Relaxed structures from a DFT study of these cases, among others:
- a parallel bilayer of ZrS2 on H-MoTe2 in AbA BcA stacking; sites lettered from the bottom, anions in capitals, strained to a common lattice
- a parallel bilayer of ZrS2 on H-MoTe2 in AbA CaB stacking; sites lettered from the bottom, anions in capitals, strained to a common lattice
- a parallel bilayer of ZrS2 on H-MoTe2 midway between AbA BcA and AbA CaB stacking; sites lettered from the bottom, anions in capitals, strained to a common lattice
- a parallel bilayer of ZrS2 on H-MoTe2 in AbA AbC stacking; sites lettered from the bottom, anions in capitals, strained to a common lattice
- a parallel bilayer of ZrS2 on H-MoTe2 sliding from AbA BcA to AbA CaB stacking; sites lettered from the bottom, anions in capitals, strained to a common lattice
- a parallel bilayer of ZrS2 on H-MoTe2 with its upper layer shifted 1/6 of the cell's long diagonal from AbA AbC stacking; sites lettered from the bottom, anions in capitals, strained to a common lattice
- a parallel bilayer of ZrS2 on H-MoTe2 with its upper layer shifted 5/12 of the cell's long diagonal from AbA AbC stacking; sites lettered from the bottom, anions in capitals, strained to a common lattice
- a parallel bilayer of ZrS2 on H-MoTe2 with its upper layer shifted 7/12 of the cell's long diagonal from AbA AbC stacking; sites lettered from the bottom, anions in capitals, strained to a common lattice

They can include metastable forms, forms that only their symmetry keeps from distorting, and reference structures, such as a clean host or a free molecule. Many lattices were held, and may come from another functional.

A free-standing sheet (2 S and 1 Zr atoms), relaxed in r2SCAN+rVV10:
3
Lattice="3.2064 -1.8383 0 3.2064 1.8383 0 0 0 17" pbc="T T F"
S 0.003 0 7.064
Zr 2.138 0 8.5
S 4.272 0 9.936

A free-standing sheet (2 S and 1 Zr atoms), relaxed in r2SCAN+rVV10:
3
Lattice="3.1196 -1.8011 0 3.1196 1.8011 0 0 0 17" pbc="T T F"
S 0 0 7.024
Zr 2.08 0 8.5
S 4.159 0 9.976

A free-standing sheet (1 Mo, 2 S, 2 Te and 1 Zr atoms), relaxed in r2SCAN+rVV10:
6
Lattice="3.1196 -1.8011 0 3.1196 1.8011 0 0 0 24" pbc="T T F"
Te 0 0 6.842
Mo 2.08 0 8.617
Te 0 0 10.392
S 0 0 14.204
Zr 2.08 0 15.681
S 4.159 0 17.158

A free-standing sheet (1 Mo, 2 S, 2 Te and 1 Zr atoms), relaxed in r2SCAN+rVV10 with the layers' lateral shift held:
6
Lattice="3.1196 -1.8011 0 3.1196 1.8011 0 0 0 24" pbc="T T F"
Te 0.003 0 6.963
Mo 2.08 0 8.738
Te 6.236 0 10.513
S 1.043 0 14.082
Zr 3.116 0 15.561
S 5.199 0 17.037

A free-standing sheet (1 Mo, 2 S, 2 Te and 1 Zr atoms), relaxed in r2SCAN+rVV10:
6
Lattice="3.1196 -1.8011 0 3.1196 1.8011 0 0 0 24" pbc="T T F"
Te 0 0 7.128
Mo 2.08 0 8.902
Te 0 0 10.678
S 2.08 0 13.915
Zr 4.159 0 15.398
S 0 0 16.874

A free-standing sheet (1 Mo, 2 S, 2 Te and 1 Zr atoms), relaxed in r2SCAN+rVV10 with the layers' lateral shift held:
6
Lattice="3.1196 -1.8011 0 3.1196 1.8011 0 0 0 24" pbc="T T F"
Te 6.237 0 7.097
Mo 2.08 0 8.872
Te 0.002 0 10.647
S 2.597 0 13.946
Zr 4.681 0 15.429
S 0.521 0 16.904

A free-standing sheet (1 Mo, 2 S, 2 Te and 1 Zr atoms), relaxed in r2SCAN+rVV10 with the layers' lateral shift held:
6
Lattice="3.1196 -1.8011 0 3.1196 1.8011 0 0 0 24" pbc="T T F"
Te 6.238 0 7.05
Mo 2.08 0 8.825
Te 0.001 0 10.601
S 3.118 0 13.993
Zr 5.201 0 15.475
S 1.04 0 16.95

A free-standing sheet (1 Mo, 2 S, 2 Te and 1 Zr atoms), relaxed in r2SCAN+rVV10 with the layers' lateral shift held:
6
Lattice="3.1196 -1.8011 0 3.1196 1.8011 0 0 0 24" pbc="T T F"
Te 0 0 7.042
Mo 2.08 0 8.817
Te -0.001 0 10.593
S 3.64 0 14.001
Zr 5.719 0 15.484
S 1.56 0 16.959

A free-standing sheet (1 Mo, 2 S, 2 Te and 1 Zr atoms), relaxed in r2SCAN+rVV10:
6
Lattice="3.1196 -1.8011 0 3.1196 1.8011 0 0 0 24" pbc="T T F"
Te 0 0 7.052
Mo 2.08 0 8.827
Te 0 0 10.603
S 4.159 0 13.99
Zr 0 0 15.474
S 2.08 0 16.949

A free-standing sheet (1 Mo, 2 S, 2 Te and 1 Zr atoms), relaxed in r2SCAN+rVV10 with the layers' lateral shift held:
6
Lattice="3.1196 -1.8011 0 3.1196 1.8011 0 0 0 24" pbc="T T F"
Te 6.237 0 6.945
Mo 2.08 0 8.72
Te 0.002 0 10.495
S 5.197 0 14.1
Zr 1.041 0 15.579
S 3.12 0 17.056

A free-standing sheet (1 Mo and 2 Te atoms), relaxed in rev-vdW-DF2:
3
Lattice="3.105 -1.7927 0 3.105 1.7927 0 0 0 18" pbc="T T F"
Te 0 0 7.207
Mo 2.07 0 9
Te 0 0 10.793

A free-standing sheet (2 S and 1 Zr atoms), relaxed in rev-vdW-DF2:
3
Lattice="3.105 -1.7927 0 3.105 1.7927 0 0 0 17" pbc="T T F"
S 0 0 7.009
Zr 2.07 0 8.5
S 4.14 0 9.991

A free-standing sheet (1 Mo, 2 S, 2 Te and 1 Zr atoms), relaxed in rev-vdW-DF2:
6
Lattice="3.105 -1.7927 0 3.105 1.7927 0 0 0 24" pbc="T T F"
Te 0 0 6.866
Mo 2.07 0 8.659
Te 0 0 10.453
S 0 0 14.15
Zr 2.07 0 15.643
S 4.14 0 17.135

A free-standing sheet (1 Mo, 2 S, 2 Te and 1 Zr atoms), relaxed in rev-vdW-DF2 with the layers' lateral shift held:
6
Lattice="3.105 -1.7927 0 3.105 1.7927 0 0 0 24" pbc="T T F"
Te 0.004 0 6.985
Mo 2.07 0 8.778
Te 6.207 0 10.573
S 1.039 0 14.029
Zr 3.102 0 15.525
S 5.174 0 17.016

A free-standing sheet (1 Mo, 2 S, 2 Te and 1 Zr atoms), relaxed in rev-vdW-DF2:
6
Lattice="3.105 -1.7927 0 3.105 1.7927 0 0 0 24" pbc="T T F"
Te 0 0 7.154
Mo 2.07 0 8.946
Te 0 0 10.743
S 2.07 0 13.855
Zr 4.14 0 15.359
S 0 0 16.848

A free-standing sheet (1 Mo, 2 S, 2 Te and 1 Zr atoms), relaxed in rev-vdW-DF2 with the layers' lateral shift held:
6
Lattice="3.105 -1.7927 0 3.105 1.7927 0 0 0 24" pbc="T T F"
Te 6.208 0 7.12
Mo 2.07 0 8.912
Te 0.002 0 10.709
S 2.584 0 13.891
Zr 4.66 0 15.392
S 0.518 0 16.882

A free-standing sheet (1 Mo, 2 S, 2 Te and 1 Zr atoms), relaxed in rev-vdW-DF2 with the layers' lateral shift held:
6
Lattice="3.105 -1.7927 0 3.105 1.7927 0 0 0 24" pbc="T T F"
Te 6.209 0 7.073
Mo 2.07 0 8.866
Te 0.001 0 10.662
S 3.103 0 13.938
Zr 5.177 0 15.439
S 1.036 0 16.928

A free-standing sheet (1 Mo, 2 S, 2 Te and 1 Zr atoms), relaxed in rev-vdW-DF2 with the layers' lateral shift held:
6
Lattice="3.105 -1.7927 0 3.105 1.7927 0 0 0 24" pbc="T T F"
Te 0 0 7.06
Mo 2.07 0 8.853
Te 0 0 10.65
S 3.622 0 13.95
Zr 5.693 0 15.452
S 1.552 0 16.941

A free-standing sheet (1 Mo, 2 S, 2 Te and 1 Zr atoms), relaxed in rev-vdW-DF2:
6
Lattice="3.105 -1.7927 0 3.105 1.7927 0 0 0 24" pbc="T T F"
Te 0 0 7.072
Mo 2.07 0 8.865
Te 0 0 10.662
S 4.14 0 13.937
Zr 0 0 15.441
S 2.07 0 16.929

A free-standing sheet (1 Mo, 2 S, 2 Te and 1 Zr atoms), relaxed in rev-vdW-DF2 with the layers' lateral shift held:
6
Lattice="3.105 -1.7927 0 3.105 1.7927 0 0 0 24" pbc="T T F"
Te 6.208 0 6.962
Mo 2.07 0 8.755
Te 0.002 0 10.55
S 5.173 0 14.052
Zr 1.036 0 15.548
S 3.106 0 17.039

A free-standing sheet (1 Mo and 2 Te atoms), relaxed in optB86b-vdW:
3
Lattice="3.1012 -1.7905 0 3.1012 1.7905 0 0 0 18" pbc="T T F"
Te 0 0 7.207
Mo 2.067 0 9
Te 0 0 10.793

A free-standing sheet (2 S and 1 Zr atoms), relaxed in optB86b-vdW:
3
Lattice="3.1012 -1.7905 0 3.1012 1.7905 0 0 0 17" pbc="T T F"
S 0 0 7.007
Zr 2.067 0 8.5
S 4.135 0 9.993

A free-standing sheet (1 Mo, 2 S, 2 Te and 1 Zr atoms), relaxed in optB86b-vdW:
6
Lattice="3.1012 -1.7905 0 3.1012 1.7905 0 0 0 24" pbc="T T F"
Te 0 0 6.861
Mo 2.067 0 8.655
Te 0 0 10.45
S 0 0 14.15
Zr 2.067 0 15.646
S 4.135 0 17.139

A free-standing sheet (1 Mo, 2 S, 2 Te and 1 Zr atoms), relaxed in optB86b-vdW with the layers' lateral shift held:
6
Lattice="3.1012 -1.7905 0 3.1012 1.7905 0 0 0 24" pbc="T T F"
Te 0.004 0 6.98
Mo 2.067 0 8.773
Te 6.199 0 10.569
S 1.038 0 14.03
Zr 3.098 0 15.528
S 5.168 0 17.021

A free-standing sheet (1 Mo, 2 S, 2 Te and 1 Zr atoms), relaxed in optB86b-vdW:
6
Lattice="3.1012 -1.7905 0 3.1012 1.7905 0 0 0 24" pbc="T T F"
Te 0 0 7.148
Mo 2.067 0 8.942
Te 0 0 10.739
S 2.067 0 13.857
Zr 4.135 0 15.362
S 0 0 16.854

A free-standing sheet (1 Mo, 2 S, 2 Te and 1 Zr atoms), relaxed in optB86b-vdW with the layers' lateral shift held:
6
Lattice="3.1012 -1.7905 0 3.1012 1.7905 0 0 0 24" pbc="T T F"
Te 6.2 0 7.114
Mo 2.068 0 8.908
Te 0.002 0 10.705
S 2.581 0 13.892
Zr 4.654 0 15.396
S 0.518 0 16.888

A free-standing sheet (1 Mo, 2 S, 2 Te and 1 Zr atoms), relaxed in optB86b-vdW with the layers' lateral shift held:
6
Lattice="3.1012 -1.7905 0 3.1012 1.7905 0 0 0 24" pbc="T T F"
Te 6.201 0 7.067
Mo 2.068 0 8.861
Te 0.001 0 10.658
S 3.099 0 13.939
Zr 5.17 0 15.442
S 1.034 0 16.934

A free-standing sheet (1 Mo, 2 S, 2 Te and 1 Zr atoms), relaxed in optB86b-vdW with the layers' lateral shift held:
6
Lattice="3.1012 -1.7905 0 3.1012 1.7905 0 0 0 24" pbc="T T F"
Te 0 0 7.054
Mo 2.068 0 8.848
Te 0 0 10.645
S 3.618 0 13.952
Zr 5.686 0 15.456
S 1.55 0 16.947

A free-standing sheet (1 Mo, 2 S, 2 Te and 1 Zr atoms), relaxed in optB86b-vdW:
6
Lattice="3.1012 -1.7905 0 3.1012 1.7905 0 0 0 24" pbc="T T F"
Te 0 0 7.066
Mo 2.067 0 8.86
Te 0 0 10.657
S 4.135 0 13.939
Zr 0 0 15.445
S 2.067 0 16.935

A free-standing sheet (1 Mo, 2 S, 2 Te and 1 Zr atoms), relaxed in optB86b-vdW with the layers' lateral shift held:
6
Lattice="3.1012 -1.7905 0 3.1012 1.7905 0 0 0 24" pbc="T T F"
Te 6.2 0 6.957
Mo 2.067 0 8.751
Te 0.002 0 10.547
S 5.167 0 14.053
Zr 1.034 0 15.551
S 3.102 0 17.044

A free-standing sheet (1 Mo and 2 Te atoms), relaxed in LDA:
3
Lattice="3.0558 -1.7643 0 3.0558 1.7643 0 0 0 18" pbc="T T F"
Te 0 0 7.224
Mo 2.037 0 9
Te 0 0 10.776

A free-standing sheet (2 S and 1 Zr atoms), relaxed in LDA:
3
Lattice="3.0558 -1.7643 0 3.0558 1.7643 0 0 0 17" pbc="T T F"
S 0 0 7.018
Zr 2.037 0 8.5
S 4.074 0 9.982

A free-standing sheet (1 Mo, 2 S, 2 Te and 1 Zr atoms), relaxed in LDA:
6
Lattice="3.0558 -1.7643 0 3.0558 1.7643 0 0 0 24" pbc="T T F"
Te 0 0 6.937
Mo 2.037 0 8.714
Te 0 0 10.491
S 0 0 14.094
Zr 2.037 0 15.58
S 4.074 0 17.064

A free-standing sheet (1 Mo, 2 S, 2 Te and 1 Zr atoms), relaxed in LDA with the layers' lateral shift held:
6
Lattice="3.0558 -1.7643 0 3.0558 1.7643 0 0 0 24" pbc="T T F"
Te 0.003 0 7.068
Mo 2.037 0 8.844
Te 6.109 0 10.623
S 1.021 0 13.961
Zr 3.053 0 15.451
S 5.093 0 16.934

A free-standing sheet (1 Mo, 2 S, 2 Te and 1 Zr atoms), relaxed in LDA:
6
Lattice="3.0558 -1.7643 0 3.0558 1.7643 0 0 0 24" pbc="T T F"
Te 0 0 7.257
Mo 2.037 0 9.032
Te 0 0 10.813
S 2.037 0 13.766
Zr 4.074 0 15.266
S 0 0 16.747

A free-standing sheet (1 Mo, 2 S, 2 Te and 1 Zr atoms), relaxed in LDA with the layers' lateral shift held:
6
Lattice="3.0558 -1.7643 0 3.0558 1.7643 0 0 0 24" pbc="T T F"
Te 6.109 0 7.219
Mo 2.038 0 8.996
Te 0.002 0 10.776
S 2.543 0 13.804
Zr 4.587 0 15.302
S 0.51 0 16.783

A free-standing sheet (1 Mo, 2 S, 2 Te and 1 Zr atoms), relaxed in LDA with the layers' lateral shift held:
6
Lattice="3.0558 -1.7643 0 3.0558 1.7643 0 0 0 24" pbc="T T F"
Te 6.11 0 7.164
Mo 2.038 0 8.941
Te 0.001 0 10.721
S 3.052 0 13.861
Zr 5.097 0 15.357
S 1.019 0 16.838

A free-standing sheet (1 Mo, 2 S, 2 Te and 1 Zr atoms), relaxed in LDA with the layers' lateral shift held:
6
Lattice="3.0558 -1.7643 0 3.0558 1.7643 0 0 0 24" pbc="T T F"
Te 0 0 7.144
Mo 2.038 0 8.921
Te 0 0 10.701
S 3.564 0 13.88
Zr 5.604 0 15.378
S 1.528 0 16.858

A free-standing sheet (1 Mo, 2 S, 2 Te and 1 Zr atoms), relaxed in LDA:
6
Lattice="3.0558 -1.7643 0 3.0558 1.7643 0 0 0 24" pbc="T T F"
Te 0 0 7.149
Mo 2.037 0 8.927
Te 0 0 10.707
S 4.074 0 13.874
Zr 0 0 15.372
S 2.037 0 16.852

A free-standing sheet (1 Mo, 2 S, 2 Te and 1 Zr atoms), relaxed in LDA with the layers' lateral shift held:
6
Lattice="3.0558 -1.7643 0 3.0558 1.7643 0 0 0 24" pbc="T T F"
Te 6.11 0 7.039
Mo 2.038 0 8.816
Te 0.001 0 10.594
S 5.093 0 13.99
Zr 1.019 0 15.48
S 3.056 0 16.962

A free-standing sheet (1 Mo, 2 S, 2 Te and 1 Zr atoms), relaxed in r2SCAN+rVV10 with the layers' lateral shift held:
6
Lattice="3.1196 -1.8011 0 3.1196 1.8011 0 0 0 24" pbc="T T F"
Te 3.119 1.798 7.014
Mo 2.08 0 8.789
Te 3.12 -1.798 10.564
S 3.118 0.447 14.03
Zr 5.201 0.451 15.51
S 1.04 0.452 16.986
